Relaxed structures: In0.125Ga0.875N/In0.3125Al0.6875N on GaN(10−10)

Each layer is strained to the substrate's lattice, and an alloy is one quasirandom cell.

A superlattice of the two layers (Al22Ga28In14N64), relaxed in r2SCAN:
128
Lattice="10.362 0 0 0 6.364 0 0 0 22.596" pbc="T T T"
Ga 3.975 1.614 0.851
N 5.92 1.582 0.876
Ga 8.992 1.614 0.891
Ga 3.98 4.747 0.881
Ga 8.99 4.746 0.897
N 5.925 4.782 0.886
N 0.547 1.698 1.003
N 0.543 4.664 1.012
N 3.355 0.005 1.681
Ga 6.526 0.002 1.856
N 8.467 0 1.871
Ga 1.28 3.181 1.947
N 3.269 3.178 1.853
Ga 6.469 3.18 1.873
N 8.394 3.178 1.898
In 1.252 0 1.956
In 3.907 0.001 3.719
N 6.013 0.002 3.732
N 5.814 3.185 3.735
Ga 9.058 3.184 3.748
Ga 9.015 0 3.777
N 0.644 3.185 3.793
Ga 3.856 3.184 3.755
N 0.592 0 3.926
Ga 6.498 1.612 4.694
N 8.427 1.611 4.716
N 3.178 1.677 4.748
Ga 6.495 4.758 4.699
N 8.426 4.756 4.721
Ga 1.236 1.601 4.758
N 3.183 4.691 4.763
Ga 1.238 4.766 4.763
N 0.568 1.489 6.544
Ga 3.902 1.587 6.54
N 5.854 1.585 6.546
Ga 9.011 1.571 6.587
Ga 3.898 4.789 6.569
N 5.851 4.788 6.554
Ga 9.012 4.8 6.593
N 0.571 4.883 6.554
N 3.349 3.176 7.422
Ga 1.269 0.009 7.536
N 3.243 0.024 7.53
Ga 6.441 0.007 7.541
In 1.248 3.183 7.538
Ga 6.493 3.184 7.487
N 8.446 3.183 7.547
N 8.378 0.005 7.575
N 0.616 0.021 9.385
Ga 3.838 0.024 9.415
N 5.809 0.009 9.417
Ga 9.034 0.015 9.431
In 3.903 3.142 9.434
N 6.013 3.186 9.361
N 0.576 3.161 9.509
Ga 8.999 3.168 9.455
Ga 1.173 4.78 10.339
Ga 6.535 4.777 10.326
N 3.096 4.871 10.292
Ga 1.23 1.583 10.383
Ga 6.476 1.602 10.37
N 8.47 4.791 10.423
N 3.181 1.482 10.548
N 8.416 1.573 10.451
N 0.545 1.721 12.162
N 5.731 1.763 12.184
N 0.576 4.639 12.162
N 5.958 4.64 12.162
In 3.851 4.739 12.245
Al 3.848 1.611 12.324
Al 9.044 1.614 12.257
Al 9.042 4.738 12.254
In 1.256 0.011 13.136
Al 1.208 3.165 13.125
In 6.476 0.039 13.176
Al 6.495 3.178 13.174
N 8.382 3.166 13.181
N 8.606 6.362 13.183
N 3.123 3.06 13.323
N 3.41 0.112 13.351
N 0.455 3.199 14.825
Al 3.966 3.173 15.048
N 5.894 3.187 15.033
Al 8.954 3.187 15.027
N 0.438 6.342 15.031
Al 3.998 0.007 15.119
Al 8.973 6.351 15.074
N 5.875 0.013 15.211
N 3.392 1.603 15.883
In 1.26 1.617 15.953
Al 6.525 1.598 16.001
N 8.429 1.6 15.998
In 1.323 4.743 15.967
N 3.473 4.759 16.032
Al 6.463 4.783 16.022
N 8.378 4.758 16.015
N 6.036 1.478 17.802
N 5.816 4.923 17.811
N 0.564 1.453 17.927
In 3.925 1.541 17.914
Al 9.028 1.554 17.869
Al 3.936 4.805 17.906
Al 9.034 4.792 17.857
N 0.535 4.899 17.897
N 8.629 3.182 18.806
Al 1.222 6.334 18.832
N 8.408 6.342 18.807
Al 6.532 6.357 18.804
In 1.269 3.197 18.858
In 6.509 3.224 18.863
N 3.442 3.321 18.941
N 3.154 6.21 18.94
N 0.488 6.353 20.537
Al 8.978 6.354 20.646
Al 4.008 3.201 20.733
Al 8.99 3.178 20.697
Al 3.979 6.329 20.674
N 5.896 6.359 20.65
N 0.454 3.179 20.751
N 5.875 3.183 20.892
N 3.463 1.583 21.544
Al 6.483 1.565 21.647
N 8.381 1.572 21.581
N 3.461 4.768 21.608
N 8.381 4.78 21.588
In 1.323 1.555 21.661
In 1.324 4.796 21.674
Al 6.486 4.794 21.658
